Relaxed surfaces of YNiAl5 (P4/mmm)

Miller indices refer to the conventional cell with roughly a = 4.2 Å, c = 6.8 Å. A slab's termination, or an adsorbate's site, needn't be the most stable one. Unless it was free, the lattice is the bulk crystal's, which may come from another functional.

A (001) slab with OH added as an adsorbate (Al20HNi4OY4), relaxed in RPBE with the first 14 atoms held:
30
Lattice="6.0183 0 0 0 6.0183 0 0 0 26.9706" pbc="T T F"
Y 0 0 6.338
Y 3.009 3.009 6.338
Al 3.009 0 6.676
Al 0 3.009 6.676
Al 1.506 1.504 8.515
Al 4.515 1.506 8.515
Al 1.504 4.513 8.515
Al 4.513 4.515 8.515
Ni 0 0 9.848
Ni 3.009 3.009 9.848
Al 1.505 1.505 11.174
Al 4.514 1.505 11.174
Al 1.505 4.514 11.174
Al 4.514 4.514 11.174
Al 3.01 0.001 13.13
Al 6.017 3.008 13.077
Y 3.008 3.01 13.365
Y 0.001 6.017 13.365
Al 1.017 1.992 15.51
Al 5.001 4.026 15.51
Al 4.01 1.001 15.578
Al 2.001 5.011 15.585
Ni 3.006 3.003 16.722
Ni 6.012 6.015 16.722
Al 5.118 2.109 17.729
Al 1.951 1.034 17.768
Al 0.92 3.929 17.757
Al 4.043 4.96 17.768
O 2.978 5.987 19.029
H 3.522 0.513 19.631

A (001) slab with OH added as an adsorbate (Al20HNi4OY4), relaxed in RPBE with the first 14 atoms held:
30
Lattice="6.0183 0 0 0 6.0183 0 0 0 26.9706" pbc="T T F"
Al 2.037 0.972 6.517
Al 5.046 2.037 6.517
Al 0.972 3.981 6.517
Al 3.981 5.046 6.517
Ni 0 0 7.68
Ni 3.009 3.009 7.68
Al 4.249 1.24 8.942
Al 1.24 1.769 8.942
Al 4.778 4.249 8.942
Al 1.769 4.778 8.942
Y 0 0 11.174
Al 3.009 0 11.174
Al 0 3.009 11.174
Y 3.009 3.009 11.174
Al 1.534 1.469 13.306
Al 4.55 1.535 13.306
Al 1.468 4.484 13.306
Al 4.484 4.55 13.306
Ni 0 0 14.62
Ni 3.009 3.009 14.59
Al 1.521 1.527 15.978
Al 4.491 1.522 15.977
Al 1.525 4.495 15.979
Al 4.495 4.492 15.978
Al 3.009 0.001 17.765
Al 6.014 3.009 17.766
Y 0 0 18.164
Y 3.004 3.01 18.602
O 3.005 3.015 20.618
H 2.995 3.019 21.58
